Relaxed crystal structures

Cu3GeSe4 (I-42m), relaxed in r2SCAN+rVV10:
{"group": "I-42m", "cell": {"a": 5.484, "c": 11.055}, "sites": [["Cu", "2a", 0, 0, 0], ["Cu", "4d", 0, 0.5, 0.25], ["Ge", "2b", 0, 0, 0.5], ["Se", "8i", 0.248, 0.248, 0.127]]}

Ag3SnSe4 (I-42m), relaxed in r2SCAN+rVV10:
{"group": "I-42m", "cell": {"a": 5.968, "c": 11.992}, "sites": [["Ag", "2a", 0, 0, 0], ["Ag", "4d", 0, 0.5, 0.25], ["Sn", "2b", 0, 0, 0.5], ["Se", "8i", 0.2464, 0.2464, 0.3757]]}

Cu3SiSe4 (I-42m), relaxed in r2SCAN+rVV10:
{"group": "I-42m", "cell": {"a": 5.441, "c": 10.94}, "sites": [["Cu", "2a", 0, 0, 0], ["Cu", "4d", 0, 0.5, 0.25], ["Si", "2b", 0, 0, 0.5], ["Se", "8i", 0.2436, 0.2436, 0.3766]]}

Cu3AsSe4 (I-42m), relaxed in r2SCAN+rVV10:
{"group": "I-42m", "cell": {"a": 5.542, "c": 10.984}, "sites": [["Cu", "2a", 0, 0, 0], ["Cu", "4d", 0, 0.5, 0.25], ["As", "2b", 0, 0, 0.5], ["Se", "8i", 0.2458, 0.2458, 0.1291]]}

Cu3SbSe4 (I-42m), relaxed in r2SCAN+rVV10:
{"group": "I-42m", "cell": {"a": 5.637, "c": 11.226}, "sites": [["Cu", "2a", 0, 0, 0], ["Cu", "4d", 0, 0.5, 0.25], ["Sb", "2b", 0, 0, 0.5], ["Se", "8i", 0.2337, 0.2337, 0.1339]]}

Cu3PSe4 (I-42m), relaxed in r2SCAN+rVV10:
{"group": "I-42m", "cell": {"a": 5.472, "c": 10.772}, "sites": [["Cu", "2a", 0, 0, 0], ["Cu", "4d", 0, 0.5, 0.25], ["P", "2b", 0, 0, 0.5], ["Se", "8i", 0.2396, 0.2396, 0.3765]]}
